Relaxed point defects in Sc3In2Cu5O10 (C2/m)

Each is one defect in a periodic cell, named by the atoms that it adds and removes. Nearby atoms may have rearranged, and its site needn't be the most stable one. Unless it was free, the lattice is the bulk crystal's, which may come from another functional.

O in place of one Sc atom (Cu20In8O41Sc11, charge -5), loosely relaxed in r2SCAN:
80
Lattice="-4.6931 -8.1349 5.7151 4.6931 -8.1349 -5.7151 11.2823 0 0.015" pbc="T T T"
Sc 10.383 -8.045 -5.467
O 6.546 -8.113 -4.781
O 12.277 -8.103 -4.586
O 15.003 -6.906 -4.547
Cu 6.584 -8.101 -2.952
Cu 6.635 -11.364 -2.853
Cu 9.233 -9.732 -2.865
Cu 12.269 -11.379 -2.827
Cu 3.659 -9.701 -2.782
Cu 12.373 -8.128 -2.775
Cu 3.654 -6.758 -2.788
Cu 9.281 -6.365 -2.805
Cu 6.802 -4.927 -2.822
Cu 12.143 -4.749 -2.75
O 9.109 -12.881 -1.104
O 1.159 -11.158 -1.075
O 6.599 -8.082 -1.105
O 11.836 -14.245 -0.983
O 3.84 -12.902 -1.038
O 6.558 -11.388 -1.026
O 3.708 -9.692 -0.955
O 9.307 -9.683 -1.043
O 0.96 -8.111 -0.972
O 3.65 -6.468 -0.98
O 9.303 -6.474 -0.978
O 6.564 -4.782 -1.015
O 3.754 -3.256 -1.015
O 9.37 -3.332 -0.966
O 11.885 -1.882 -1.016
O 6.632 -14.608 -0.913
O 0.929 -4.858 -0.935
O 6.564 -1.578 -0.93
In 2.736 -1.446 -0.371
In 2.616 -14.579 -0.335
In 5.611 -6.459 -0.053
Sc 8.482 -11.387 0.028
In 11.258 -9.852 0.023
In 5.622 -9.751 -0.023
In 11.248 -6.511 0.049
Sc 5.599 -3.161 0.042
In 8.502 -1.593 0.038
In 8.626 -14.534 0.078
Sc 5.646 -13.014 0.065
Sc 2.753 -11.427 0.118
Sc 2.782 -8.13 0.082
Sc 8.432 -8.12 0.074
Sc 8.396 -4.859 0.06
Sc 2.787 -4.821 0.072
Sc -0.042 -3.241 0.207
O 7.485 -9.688 1.03
O 4.675 -8.077 1.022
O 4.679 -4.812 1.014
O 1.895 -3.216 1.038
O 4.644 -1.603 1.033
O 4.777 -14.557 1.113
O 2.22 -13.047 1.116
O 7.487 -12.918 1.141
O 4.717 -11.37 1.081
O 10.145 -11.203 1.137
O 1.907 -9.711 1.141
O 10.289 -8.133 1.057
O 1.9 -6.468 1.12
O 7.484 -6.489 1.064
O 10.239 -4.913 1.094
O 7.442 -3.273 1.068
O 10.299 -1.707 1.147
Cu 4.7 -8.08 2.832
Cu 4.636 -4.833 2.841
Cu 4.752 -11.444 2.914
Cu -1.01 -11.317 2.89
Cu 7.359 -9.782 2.874
Cu -0.831 -8.063 2.888
Cu 7.289 -6.295 2.918
Cu -0.924 -4.8 2.878
Cu 1.845 -9.632 2.96
Cu 1.899 -6.504 2.964
O -2.833 -8.089 3.887
O 4.701 -8.134 4.632
O -0.504 -7.963 4.703
Sc 6.676 -7.955 5.413

O in place of one Sc atom (Cu20In8O41Sc11, charge -2, atomic moments summing to 1 μB), loosely relaxed in r2SCAN:
80
Lattice="-4.6931 -8.1349 5.7151 4.6931 -8.1349 -5.7151 11.2823 0 0.015" pbc="T T T"
O 12.186 -8.17 -4.687
O 6.562 -8.147 -4.645
O 14.945 -6.82 -4.549
Cu 12.435 -11.257 -2.952
Cu 3.709 -9.76 -2.863
Cu 12.303 -8.165 -2.872
Cu 9.346 -6.506 -2.868
Cu 6.594 -11.511 -2.838
Cu 9.398 -9.737 -2.846
Cu 6.638 -8.131 -2.846
Cu 3.629 -6.74 -2.794
Cu 6.806 -4.893 -2.834
Cu 12.227 -4.818 -2.811
O 9.04 -13.036 -1.176
O 1.241 -11.171 -1.214
O 3.852 -12.979 -1.086
O 1.009 -8.118 -1.068
O 9.455 -3.317 -1.063
O 6.54 -14.672 -1.008
O 6.603 -11.436 -1.026
O 3.768 -9.725 -1.036
O 9.363 -9.743 -1.037
O 6.658 -8.13 -1.042
O 3.712 -6.513 -0.995
O 9.379 -6.536 -1.044
O 1.004 -4.858 -1.007
O 6.609 -4.844 -1.028
O 0.924 -1.684 -1.022
O 6.538 -1.652 -1.035
O 3.8 -3.324 -0.866
In 2.767 -14.595 -0.051
In 11.329 -9.862 -0.093
Sc 8.487 -4.91 -0.052
Sc 0.012 -16.204 -0.008
In 8.531 -14.615 0.042
Sc 5.656 -13.035 0.021
Sc 8.521 -11.461 -0.032
Sc 2.791 -11.45 0.011
In 5.647 -9.789 -0.025
Sc 2.826 -8.178 0.018
In 0.02 -6.52 -0.023
In 5.67 -6.521 -0.029
Sc 5.677 -3.26 0.04
Sc 0.011 -3.248 -0.005
In 8.494 -1.633 -0.043
Sc 8.5 -8.186 0.072
Sc 2.832 -4.919 0.077
In 2.818 -1.617 0.068
O 10.543 -11.751 0.65
O 4.74 -14.674 1.026
O 4.714 -11.429 1.017
O 7.466 -9.707 1.044
O 4.685 -8.126 1.031
O 10.391 -8.142 1.026
O 7.597 -6.503 1.006
O 4.734 -4.886 1.015
O 10.324 -4.867 1.012
O 7.55 -3.307 0.977
O 10.379 -1.695 1.041
O 2.152 -12.986 1.107
O 7.486 -12.981 1.092
O 1.922 -9.761 1.051
O 1.926 -6.538 1.063
O 1.847 -3.317 1.065
O 4.774 -1.634 1.058
O 9.737 -10.743 1.477
Cu 4.72 -11.473 2.831
Cu -0.92 -8.159 2.845
Cu 4.736 -8.147 2.839
Cu 7.636 -6.7 2.811
Cu 4.432 -4.949 2.79
Cu -0.884 -4.835 2.817
Cu 1.89 -9.751 2.863
Cu 7.513 -9.735 2.875
Cu 1.921 -6.504 2.886
Cu -1.289 -11.137 3.153
O 4.75 -8.165 4.642
O -3.67 -6.778 4.568
O -0.884 -8.158 4.675
Sc 0.954 -8.125 5.711

O in place of one Sc atom (Cu20In8O41Sc11, charge -4, atomic moments summing to 1 μB), loosely relaxed in r2SCAN:
80
Lattice="-4.6931 -8.1349 5.7151 4.6931 -8.1349 -5.7151 11.2823 0 0.015" pbc="T T T"
Sc 10.348 -8.061 -5.593
O 6.508 -8.073 -4.743
O 12.208 -8.106 -4.619
O 14.959 -6.911 -4.556
Cu 12.26 -11.36 -2.853
Cu 6.565 -8.016 -2.909
Cu 6.585 -11.456 -2.801
Cu 3.697 -9.692 -2.823
Cu 9.348 -9.722 -2.807
Cu 12.303 -8.116 -2.804
Cu 3.653 -6.766 -2.797
Cu 9.285 -6.42 -2.827
Cu 6.816 -4.911 -2.823
Cu 12.169 -4.763 -2.766
O 3.836 -12.924 -1.06
O 9.113 -12.896 -1.089
O 1.132 -11.154 -1.102
O 6.62 -8.077 -1.07
O 6.557 -11.408 -0.988
O 3.73 -9.702 -0.992
O 9.307 -9.682 -0.998
O 0.953 -8.108 -0.997
O 3.675 -6.472 -0.993
O 9.319 -6.492 -0.988
O 0.948 -4.846 -0.956
O 6.574 -4.788 -1.021
O 3.759 -3.262 -0.967
O 9.409 -3.29 -0.991
O 0.862 -1.769 -0.96
O 6.549 -1.59 -0.968
O 6.567 -14.621 -0.949
O 11.887 -14.243 -0.923
In 2.643 -14.566 -0.254
In 11.258 -9.853 0.038
In 5.633 -9.75 -0.01
Sc 2.785 -8.144 0.031
In -0.022 -6.506 0.03
In 5.625 -6.465 -0.033
Sc 8.428 -4.861 0.012
Sc 5.627 -3.198 0.025
In 2.792 -1.574 0.01
In 8.488 -1.584 0.047
In 8.575 -14.545 0.068
Sc 5.623 -13.006 0.086
Sc 2.746 -11.421 0.062
Sc 8.486 -11.389 0.058
Sc 8.439 -8.118 0.131
Sc 2.802 -4.863 0.054
Sc -0.025 -3.218 0.107
O 4.663 -8.086 1.019
O 4.688 -4.824 1.033
O 7.476 -3.278 1.043
O 4.726 -14.611 1.069
O 2.223 -13.004 1.12
O 7.467 -12.949 1.131
O 4.697 -11.372 1.071
O 1.922 -9.717 1.106
O 7.488 -9.703 1.053
O 10.318 -8.125 1.068
O 1.911 -6.489 1.1
O 7.49 -6.423 1.078
O 10.27 -4.87 1.063
O 1.876 -3.288 1.097
O 10.344 -1.673 1.089
O 4.726 -1.629 1.096
O 10.14 -11.188 1.177
Cu 4.63 -8.093 2.826
Cu 4.711 -11.452 2.896
Cu -1.071 -11.223 2.941
Cu 1.86 -9.671 2.922
Cu 7.591 -9.725 2.917
Cu -1.028 -8.204 2.919
Cu 1.92 -6.484 2.936
Cu 4.618 -4.845 2.856
Cu -0.896 -4.749 2.852
Cu 7.332 -6.25 2.969
O 8.313 -7.823 3.463
O 4.696 -8.133 4.624
O -0.767 -8.129 4.767
Sc 6.642 -7.945 5.468

O in place of one In atom (Cu20In7O41Sc12, charge -3), loosely relaxed in r2SCAN:
80
Lattice="-4.6931 -8.1349 5.7151 4.6931 -8.1349 -5.7151 11.2823 0 0.015" pbc="T T T"
O 6.54 -8.1 -4.673
O 12.175 -8.132 -4.693
Cu 12.393 -11.596 -2.943
Cu 3.794 -9.754 -2.891
Cu 9.21 -9.678 -2.931
Cu 12.257 -8.026 -2.88
Cu 9.395 -6.46 -2.886
Cu 6.579 -4.825 -2.854
Cu 6.566 -11.397 -2.845
Cu 6.563 -8.112 -2.849
Cu 3.781 -6.501 -2.85
Cu 12.217 -4.826 -2.829
O 1.224 -11.702 -1.199
O 9 -9.668 -1.18
O 0.9 -14.65 -1.064
O 3.838 -12.984 -1.052
O 3.768 -9.738 -1.076
O 1.095 -7.948 -1.124
O 9.35 -6.45 -1.074
O 6.574 -14.63 -1.02
O 9.407 -12.996 -1.039
O 6.603 -11.417 -1.031
O 6.575 -8.09 -1.031
O 3.734 -6.45 -1.02
O 0.973 -4.822 -1.011
O 6.593 -4.799 -1.038
O 9.437 -3.267 -1.042
O 0.912 -1.619 -1.036
O 6.534 -1.613 -1.038
O 3.781 -3.263 -0.897
Sc 11.311 -12.882 -0.07
Sc 8.553 -11.287 -0.063
In 2.806 -14.569 -0.02
Sc 5.656 -12.979 -0.006
Sc 2.778 -11.32 -0.017
In 5.653 -9.753 0.012
Sc 2.739 -8.19 -0.015
Sc 8.527 -8.15 0.004
In 11.281 -6.574 0.001
In 5.63 -6.483 -0.001
Sc 8.473 -4.894 -0.014
Sc 11.284 -3.253 0.005
Sc 5.656 -3.234 0.031
In 2.808 -1.601 0.031
In 8.47 -1.612 -0.023
In 8.486 -14.581 0.082
Sc 2.806 -4.909 0.066
O 10.573 -10.994 0.516
O 4.735 -14.637 1.012
O 1.846 -12.96 1.049
O 4.714 -11.429 1.031
O 4.681 -8.109 1.043
O 7.53 -6.45 1.013
O 10.323 -4.817 1.016
O 7.519 -3.267 0.981
O 4.764 -1.583 0.995
O 10.387 -1.615 1.015
O 10.415 -14.698 1.051
O 7.446 -12.978 1.059
O 2.175 -9.76 1.088
O 7.567 -9.761 1.063
O 10.165 -7.915 1.121
O 1.93 -6.492 1.07
O 4.694 -4.822 1.059
O 1.838 -3.268 1.051
O 9.951 -12.062 1.366
Cu 4.727 -11.411 2.849
Cu 7.549 -6.455 2.838
Cu -0.965 -4.832 2.834
Cu 2.022 -9.763 2.864
Cu 7.526 -9.766 2.873
Cu 4.677 -8.114 2.858
Cu -1.028 -7.975 2.877
Cu 1.931 -6.499 2.881
Cu 4.679 -4.876 2.87
Cu -1.11 -11.75 3.086
O -0.921 -8.108 4.686
O 4.732 -8.102 4.677
Sc 0.949 -8.096 5.676
Sc 6.593 -8.093 5.701

O in place of one In atom (Cu20In7O41Sc12, charge -5), loosely relaxed in r2SCAN:
80
Lattice="-4.6931 -8.1349 5.7151 4.6931 -8.1349 -5.7151 11.2823 0 0.015" pbc="T T T"
O 6.561 -8.135 -4.714
O 12.169 -8.104 -4.65
O 3.816 -7.055 -4.517
Cu 12.433 -11.566 -2.982
Cu 9.148 -9.717 -2.973
Cu 6.644 -11.352 -2.872
Cu 3.814 -9.709 -2.906
Cu 6.531 -8.099 -2.881
Cu 9.406 -6.43 -2.908
Cu 6.582 -4.81 -2.855
Cu 12.26 -8.021 -2.84
Cu 12.067 -4.795 -2.798
Cu 3.854 -6.736 -2.746
Cu 3.473 -3.863 -2.703
O 1.31 -11.658 -1.248
O 8.842 -9.673 -1.242
O 3.801 -12.99 -1.077
O 6.603 -11.395 -1.063
O 3.791 -9.695 -1.083
O 6.564 -8.034 -1.051
O 1.119 -7.933 -1.087
O 9.367 -6.436 -1.093
O 9.436 -3.255 -1.069
O 0.94 -1.676 -1.058
O 0.882 -14.611 -1.048
O 6.647 -14.629 -0.992
O 9.398 -13.001 -1.035
O 0.972 -4.851 -0.989
O 6.596 -4.804 -1.04
O 3.807 -3.254 -1.017
O 6.555 -1.573 -1.036
O 3.767 -6.449 -0.945
Sc 5.656 -12.962 -0.127
Sc 8.531 -8.16 -0.056
Sc 5.672 -16.177 -0.027
In 2.758 -14.543 -0.008
Sc 11.242 -12.584 0.044
Sc 2.807 -11.296 -0.033
In 5.696 -9.749 -0.024
Sc 2.767 -8.17 0.01
In 0.009 -6.573 0.013
Sc 2.822 -4.885 0.034
Sc 8.48 -4.877 -0.043
Sc 11.291 -3.263 0
Sc 5.661 -3.207 -0.036
In 2.843 -1.6 -0.029
In 8.491 -1.563 -0.001
Sc 8.703 -11.296 0.149
In 5.654 -6.471 0.064
In 8.588 -14.463 0.33
O 10.569 -10.823 0.367
O 7.519 -3.248 0.943
O 4.7 -14.622 0.988
O 4.717 -11.415 0.992
O 7.556 -6.419 1.026
O 10.312 -4.814 1.003
O 1.879 -3.257 1.02
O 10.399 -1.705 0.997
O 4.782 -1.587 0.959
O 7.218 -12.954 1.105
O 1.858 -12.902 1.056
O 2.22 -9.738 1.102
O 7.559 -9.7 1.07
O 4.711 -8.118 1.061
O 10.132 -7.869 1.123
O 1.95 -6.461 1.095
O 4.701 -4.766 1.055
O 9.671 -12.805 1.49
Cu 4.745 -11.433 2.817
Cu -1.043 -4.834 2.818
Cu 7.53 -9.778 2.865
Cu 2.07 -9.712 2.874
Cu 4.62 -8.087 2.871
Cu -1.036 -7.931 2.876
Cu 2.028 -6.478 2.91
Cu 7.584 -6.4 2.86
Cu 4.642 -4.851 2.878
O -0.896 -8.078 4.676
O 4.69 -8.063 4.68
Sc 6.599 -8.109 5.583

O in place of one In atom (Cu20In7O41Sc12, charge -4, atomic moments summing to 0.9 μB), loosely relaxed in r2SCAN:
80
Lattice="-4.6931 -8.1349 5.7151 4.6931 -8.1349 -5.7151 11.2823 0 0.015" pbc="T T T"
O 6.536 -8.111 -4.696
O 12.18 -8.122 -4.678
O 3.857 -6.701 -4.671
Cu 12.389 -11.597 -2.931
Cu 3.801 -9.707 -2.903
Cu 9.213 -9.716 -2.92
Cu 6.532 -8.106 -2.868
Cu 12.273 -8.015 -2.867
Cu 9.398 -6.44 -2.899
Cu 6.626 -11.393 -2.847
Cu 3.827 -6.597 -2.844
Cu 6.584 -4.813 -2.837
Cu 12.12 -4.828 -2.826
O 1.21 -11.71 -1.187
O 8.976 -9.691 -1.175
O 0.903 -14.629 -1.071
O 3.803 -12.979 -1.074
O 3.77 -9.727 -1.085
O 1.105 -7.94 -1.111
O 9.36 -6.445 -1.084
O 9.442 -3.261 -1.059
O 6.594 -14.642 -1.035
O 9.4 -13.002 -1.032
O 6.62 -11.409 -1.036
O 6.578 -8.074 -1.049
O 3.755 -6.45 -1.015
O 0.968 -4.824 -1.009
O 6.593 -4.787 -1.022
O 0.937 -1.649 -1.043
O 6.546 -1.602 -1.03
O 3.817 -3.225 -0.922
Sc 5.643 -12.971 -0.085
Sc 5.653 -16.207 -0.035
In 2.784 -14.557 -0.021
Sc 2.76 -11.313 -0.026
In 5.671 -9.759 -0.011
Sc 2.758 -8.177 -0.016
Sc 8.531 -8.16 -0.025
In 0.007 -6.567 -0.009
In 5.643 -6.483 0.013
Sc 2.821 -4.889 0.019
Sc 8.48 -4.888 -0.029
Sc 0.009 -3.249 -0.006
Sc 5.666 -3.216 0.041
In 2.829 -1.594 0.031
In 8.482 -1.597 -0.017
Sc -0.032 -12.8 0.05
Sc 8.639 -11.306 0.083
In 8.506 -14.539 0.156
O 10.612 -10.9 0.443
O 4.715 -14.63 0.995
O 4.704 -11.429 1.001
O 4.696 -8.113 1.036
O 7.542 -6.438 1.008
O 10.322 -4.809 1.006
O 1.86 -3.27 1.044
O 7.537 -3.26 0.986
O 4.782 -1.569 1.005
O 10.398 -1.623 1
O 7.311 -13.008 1.065
O 1.864 -12.946 1.071
O 2.205 -9.737 1.095
O 7.555 -9.726 1.071
O 10.151 -7.882 1.121
O 1.949 -6.467 1.055
O 4.694 -4.81 1.055
O 9.734 -12.45 1.513
Cu 4.733 -11.435 2.825
Cu 4.64 -8.107 2.849
Cu 7.571 -6.428 2.835
Cu -1.008 -4.828 2.819
Cu 7.532 -9.768 2.874
Cu 2.051 -9.734 2.872
Cu -1.029 -7.959 2.877
Cu 1.973 -6.496 2.866
Cu 4.665 -4.876 2.874
Cu -1.162 -11.799 3.077
O -0.909 -8.099 4.683
O 4.702 -8.089 4.665
Sc 6.597 -8.093 5.61

Cu in place of one O atom (Cu21In8O39Sc12, charge +1), loosely relaxed in r2SCAN:
80
Lattice="-4.6931 -8.1349 5.7151 4.6931 -8.1349 -5.7151 11.2823 0 0.015" pbc="T T T"
O 12.193 -8.137 -4.672
Cu 5.554 -8.874 -3.8
Cu 3.836 -6.656 -2.956
Cu 6.552 -11.457 -2.895
Cu 3.553 -9.825 -2.899
Cu 7.323 -7.784 -2.948
Cu 12.187 -4.814 -2.882
Cu 12.277 -11.406 -2.822
Cu 9.445 -9.635 -2.826
Cu 12.202 -8.142 -2.847
Cu 9.484 -6.52 -2.825
Cu 6.595 -4.813 -2.813
O 6.539 -14.629 -1.064
O 6.617 -11.42 -1.08
O 3.69 -9.798 -1.083
O 6.703 -8.099 -1.116
O 3.752 -6.526 -1.129
O 0.951 -4.855 -1.073
O 0.943 -1.615 -1.052
O 0.992 -14.631 -1.015
O 3.735 -13.051 -0.963
O 9.44 -12.98 -1.038
O 0.957 -11.43 -1.014
O 9.392 -9.732 -1.006
O 0.949 -8.132 -1.042
O 9.39 -6.49 -1.005
O 6.633 -4.817 -1.001
O 9.435 -3.269 -1.025
O 3.772 -3.22 -0.988
O 6.532 -1.639 -1.037
In 5.663 -9.755 -0.098
Sc 2.824 -8.141 -0.059
Sc 2.849 -4.896 -0.095
In 8.431 -14.608 0.023
Sc 0 -13.009 0.016
Sc 5.625 -13.003 -0.037
Sc 2.83 -11.404 0.01
Sc 8.475 -11.373 -0.018
In 0.012 -9.77 0.049
In 5.669 -6.504 -0.046
Sc 8.476 -4.874 0.041
Sc 11.301 -3.281 -0.037
Sc 5.632 -3.243 0.031
In 8.436 -1.644 0.011
Sc 8.479 -8.131 0.056
In 0.017 -6.493 0.05
In 2.807 -1.594 0.18
In 2.797 -14.69 0.281
O 10.408 -14.743 0.941
O 4.689 -8.148 0.949
O 7.495 -12.943 1.012
O 4.701 -11.404 1.013
O 7.559 -9.765 1.021
O 1.949 -9.75 1.032
O 1.97 -6.509 0.996
O 4.672 -4.867 1.012
O 1.842 -3.369 1.007
O 10.459 -1.559 1.003
O 4.867 -14.629 1.077
O 1.818 -12.93 1.091
O 10.305 -11.442 1.077
O 10.328 -8.124 1.121
O 7.582 -6.497 1.059
O 10.335 -4.811 1.085
O 7.518 -3.284 1.07
O 4.804 -1.604 1.071
Cu 4.728 -11.39 2.849
Cu 7.598 -9.778 2.849
Cu 4.583 -8.157 2.761
Cu 1.934 -6.512 2.826
Cu 4.688 -4.884 2.847
Cu -0.98 -11.343 2.896
Cu 1.926 -9.763 2.855
Cu -1.011 -8.105 2.939
Cu 7.679 -6.484 2.884
Cu -1.004 -4.899 2.914
O 4.594 -8.139 4.576
O -0.966 -8.116 4.769
Sc 6.47 -8.09 5.29
Sc 0.956 -8.127 5.652

Cu in place of one O atom (Cu21In8O39Sc12, charge +3), relaxed in r2SCAN:
80
Lattice="-4.6931 -8.1349 5.7151 4.6931 -8.1349 -5.7151 11.2823 0 0.015" pbc="T T T"
O 6.535 -8.177 -4.689
O 12.181 -8.159 -4.642
Cu 5.608 -5.925 -3.595
Cu 6.579 -11.445 -2.856
Cu 9.387 -9.802 -2.858
Cu 3.74 -9.692 -2.893
Cu 6.613 -8.131 -2.883
Cu 9.294 -6.389 -2.85
Cu 12.293 -11.497 -2.838
Cu 12.298 -8.156 -2.823
Cu 3.455 -6.592 -2.831
Cu 12.229 -4.866 -2.845
Cu 7.337 -4.539 -2.772
O 9.266 -12.998 -1.094
O 3.755 -9.663 -1.07
O 6.633 -8.122 -1.074
O 6.634 -4.833 -1.054
O 3.809 -3.338 -1.097
O 6.548 -1.645 -1.054
O 0.936 -14.618 -1.022
O 6.496 -14.649 -1.004
O 3.708 -12.992 -0.982
O 1.017 -11.498 -1.012
O 6.569 -11.421 -1.025
O 9.375 -9.787 -1.032
O 0.995 -8.169 -1.015
O 3.662 -6.543 -1.016
O 9.348 -6.485 -1.03
O 0.951 -4.843 -1.042
O 9.426 -3.305 -1.035
O 0.893 -1.638 -1.046
Sc 11.095 -13.013 -0.316
Sc 2.919 -11.241 -0.189
In 2.836 -1.687 -0.065
In 2.836 -14.673 0.018
In 8.406 -14.649 0.045
Sc 5.637 -13.021 0.003
Sc 8.414 -11.361 0.026
In 0.005 -9.799 0.019
In 5.668 -9.734 0.016
Sc 8.483 -8.129 -0.001
In 5.645 -6.49 -0.049
In 11.282 -6.503 -0.003
Sc 2.81 -4.884 -0.011
Sc 0.001 -3.275 0.02
Sc 5.643 -3.267 0.003
In 8.456 -1.652 -0.005
Sc 5.634 -0.029 0.001
Sc 2.809 -8.094 0.114
Sc 8.469 -4.896 0.097
O 10.338 -11.525 0.977
O 4.652 -11.407 1.025
O 1.949 -9.847 1.026
O 7.572 -9.748 1.047
O 4.678 -4.861 0.992
O 1.868 -3.295 1.029
O 4.726 -1.648 1.028
O 10.378 -1.615 1.022
O -0.794 -14.571 1.067
O 4.729 -14.642 1.057
O 7.484 -12.981 1.051
O 4.699 -8.119 1.065
O 10.318 -8.146 1.051
O 1.899 -6.487 1.07
O 7.555 -6.536 1.051
O 10.33 -4.852 1.079
O 7.495 -3.299 1.06
Cu -0.867 -11.583 2.788
Cu 1.944 -9.955 2.841
Cu 4.607 -4.89 2.801
Cu 4.717 -11.405 2.852
Cu 7.504 -9.757 2.867
Cu -0.941 -8.107 2.852
Cu 4.759 -8.065 2.884
Cu 7.558 -6.507 2.876
Cu 1.854 -6.444 2.891
Cu -0.994 -4.888 2.891
O -0.905 -8.139 4.67
O 4.735 -8.082 4.707
Sc 6.585 -8.182 5.679

Cu in place of one O atom (Cu21In8O39Sc12, charge -1), loosely relaxed in r2SCAN:
80
Lattice="-4.6931 -8.1349 5.7151 4.6931 -8.1349 -5.7151 11.2823 0 0.015" pbc="T T T"
Sc 10.303 -8.124 -5.655
Cu 7.343 -9.454 -4.594
O 12.198 -8.146 -4.626
Cu 6.747 -7.814 -3
Cu 6.613 -11.418 -2.892
Cu 12.255 -11.409 -2.801
Cu 3.625 -9.739 -2.817
Cu 9.351 -9.72 -2.824
Cu 12.256 -8.182 -2.81
Cu 3.797 -6.48 -2.82
Cu 9.407 -6.463 -2.781
Cu 6.526 -4.86 -2.797
Cu 12.18 -4.745 -2.817
O 6.611 -11.441 -1.071
O 6.612 -8.067 -1.112
O 3.972 -3.582 -1.093
O 11.751 -1.616 -1.107
O 6.581 -14.618 -0.996
O 3.742 -12.978 -0.952
O 9.416 -12.988 -0.988
O 0.97 -11.423 -0.997
O 3.665 -9.754 -1.003
O 9.364 -9.739 -0.992
O 0.978 -8.133 -1.011
O 3.704 -6.527 -0.993
O 9.329 -6.466 -0.973
O 0.962 -4.778 -1.006
O 6.63 -4.838 -0.969
O 9.386 -3.314 -0.998
O 6.498 -1.628 -0.991
O 0.935 -14.733 -0.95
In 5.625 -9.754 -0.126
Sc 0.025 -13.049 -0.03
Sc 5.592 -13.027 -0.025
Sc 8.454 -11.383 0.021
Sc 8.438 -8.115 0.027
In 5.635 -6.48 0.018
In 11.288 -6.451 -0.022
Sc 2.828 -4.823 0.046
In 8.429 -1.642 -0.006
In 8.434 -14.607 0.095
Sc 2.827 -11.428 0.054
In -0.004 -9.764 0.054
Sc 2.81 -8.12 0.068
Sc 8.451 -4.861 0.095
Sc -0.001 -3.201 0.082
Sc 5.593 -3.229 0.095
In 2.767 -14.882 0.394
O 10.333 -11.475 1.017
O 4.703 -11.393 1.039
O 7.487 -9.745 0.977
O 4.691 -8.147 1.042
O 10.319 -8.066 1.037
O 1.884 -3.192 1.001
O 4.861 -14.589 1.135
O 10.375 -14.643 1.082
O 1.834 -12.973 1.088
O 7.482 -12.919 1.075
O 1.905 -9.761 1.088
O 1.904 -6.488 1.064
O 7.551 -6.522 1.111
O 4.667 -4.86 1.113
O 10.322 -4.83 1.109
O 7.493 -3.279 1.097
O 4.712 -1.602 1.061
O 10.315 -1.606 1.107
Cu -0.684 -11.842 2.785
Cu 6.989 -9.779 2.758
Cu -0.708 -7.583 2.795
Cu 4.763 -11.384 2.876
Cu 1.851 -9.775 2.905
Cu 4.737 -8.143 2.866
Cu 1.847 -6.484 2.892
Cu 7.572 -6.537 2.945
Cu -0.958 -4.904 2.933
Cu 4.68 -4.872 2.92
In -1.871 -9.709 3.929
O -0.719 -7.762 4.63
O 4.682 -8.092 4.696
Sc 6.496 -8.157 5.708

Cu in place of one O atom (Cu21In8O39Sc12, charge -3), loosely relaxed in r2SCAN:
80
Lattice="-4.6931 -8.1349 5.7151 4.6931 -8.1349 -5.7151 11.2823 0 0.015" pbc="T T T"
O 12.248 -8.157 -4.694
Cu 6.371 -8.791 -3.591
Cu 6.493 -11.394 -2.961
Cu 12.124 -11.468 -2.869
Cu 4.369 -9.664 -2.875
Cu 12.106 -8.09 -2.87
Cu 3.955 -6.68 -2.907
Cu 12.107 -4.94 -2.891
Cu 9.416 -9.686 -2.819
Cu 9.673 -6.535 -2.767
Cu 6.378 -4.562 -2.789
Cu 7.176 -6.874 -2.637
O 3.242 -9.813 -1.254
O 12.007 -1.719 -1.19
O 6.589 -14.672 -1.101
O 6.751 -11.636 -1.136
O 12.131 -11.467 -1.063
O 3.774 -6.548 -1.08
O 12.174 -4.922 -1.083
O 9.369 -3.36 -1.136
O 9.448 -12.992 -1.042
O 9.344 -9.716 -0.987
O 12.143 -8.111 -1.041
O 6.822 -7.797 -0.988
O 6.567 -4.813 -0.972
O 3.762 -3.232 -1.016
O 6.553 -1.648 -1.048
O 1.009 -14.713 -0.873
O 3.703 -13.109 -0.913
O 9.406 -6.513 -0.941
In 5.667 -9.698 -0.649
Sc 5.633 -13.008 -0.054
Sc 2.805 -11.387 -0.067
Sc 2.799 -8.204 -0.128
Sc 2.791 -4.92 -0.141
In 8.467 -14.65 -0.037
Sc 0.01 -13.053 0.01
Sc 8.438 -11.4 0.001
In 11.273 -9.796 0.018
Sc 8.442 -4.893 0
Sc 11.252 -3.292 -0.027
Sc 5.613 -3.216 0.043
In 8.465 -1.673 -0.03
In -0.002 -6.504 0.113
In 2.746 -1.6 0.056
Sc 8.454 -8.133 0.161
In 5.623 -6.499 0.154
In 2.815 -14.712 0.574
O 4.712 -11.338 0.852
O 7.428 -9.783 0.889
O 4.67 -8.281 0.885
O 1.746 -3.581 0.94
O 10.372 -14.728 0.99
O 7.524 -12.998 1.018
O 1.889 -9.737 1.032
O 1.96 -6.552 0.98
O 4.616 -4.831 1.033
O 7.498 -3.307 1.031
O 10.328 -1.692 0.983
O 5.085 -14.623 1.113
O 1.692 -12.684 1.099
O 10.278 -11.434 1.066
O 10.266 -4.843 1.119
O 4.879 -1.61 1.083
O 10.331 -8.161 1.159
O 7.599 -6.443 1.2
Cu 4.769 -11.327 2.713
Cu 7.218 -9.849 2.705
Cu 4.716 -8.348 2.726
Cu 1.875 -9.798 2.847
Cu 1.948 -6.55 2.801
Cu -0.891 -11.391 2.871
Cu 4.678 -4.813 2.856
Cu -0.927 -8.007 2.962
Cu 7.743 -6.454 3.03
Cu -1.057 -5.005 2.956
O 4.744 -8.17 4.568
O -0.867 -8.022 4.773
Sc 6.567 -8.233 5.63
Sc 0.964 -8.119 5.692
